Relaxed crystal structures

Tl2Cd5Te8 (I-4m2), relaxed in r2SCAN+rVV10:
{"group": "I-4m2", "cell": {"a": 9.087, "c": 12.84}, "sites": [["Cd", "2b", 0, 0, 0.5], ["Cd", "8h", 0.2642, 0.7642, 0.25], ["Tl", "4f", 0, 0.5, 0.9844], ["Te", "8i", 0.2199, 0, 0.1139], ["Te", "8i", 0.2508, 0, 0.6283]]}

Tl2Cd7Te10 (C2), relaxed in r2SCAN+rVV10:
{"group": "C2", "cell": {"a": 14.419, "b": 6.427, "c": 14.442, "beta": 89.93}, "sites": [["Tl", "4c", 0.3035, 0, 0.094], ["Cd", "4c", 0.5949, 0.0199, 0.1898], ["Cd", "4c", 0.9025, 0.0358, 0.2927], ["Cd", "4c", 0.1987, 0.0172, 0.398], ["Cd", "2b", 0, 0.5239, 0.5], ["Te", "4c", 0.1333, 0.7983, 0.0426], ["Te", "4c", 0.9578, 0.2387, 0.1311], ["Te", "4c", 0.2492, 0.2733, 0.2468], ["Te", "4c", 0.5485, 0.2664, 0.3455], ["Te", "4c", 0.85, 0.2677, 0.4493]]}

Cd2GeTe4 (P-42m), relaxed in r2SCAN+rVV10:
{"group": "P-42m", "cell": {"a": 6.455, "c": 5.69}, "sites": [["Ge", "1a", 0, 0, 0], ["Cd", "2f", 0.5, 0, 0.5], ["Te", "4n", 0.2551, 0.2551, 0.2067]]}

Cd3SnTe5 (P1), relaxed in r2SCAN+rVV10:
{"group": "P1", "cell": {"a": 7.72, "b": 7.724, "c": 6.288, "alpha": 65.8, "beta": 66.2, "gamma": 80.65}, "sites": [["Sn", "1a", 0.2, 0.4, 0.2], ["Cd", "1a", 0.4004, 0.819, 0.4269], ["Cd", "1a", 0.6123, 0.1864, 0.6177], ["Cd", "1a", 0.8215, 0.6142, 0.7612], ["Te", "1a", 0.2751, 0.0967, 0.0509], ["Te", "1a", 0.7396, 0.9234, 0.391], ["Te", "1a", 0.0893, 0.7307, 0.888], ["Te", "1a", 0.928, 0.2694, 0.6847], ["Te", "1a", 0.5082, 0.5109, 0.2461]]}

Cd2TiTe4 (I-4), relaxed in r2SCAN+rVV10:
{"group": "I-4", "cell": {"a": 6.209, "c": 12.253}, "sites": [["Ti", "2a", 0, 0, 0], ["Cd", "2b", 0, 0, 0.5], ["Cd", "2c", 0, 0.5, 0.25], ["Te", "8g", 0.2602, 0.2089, 0.1307]]}
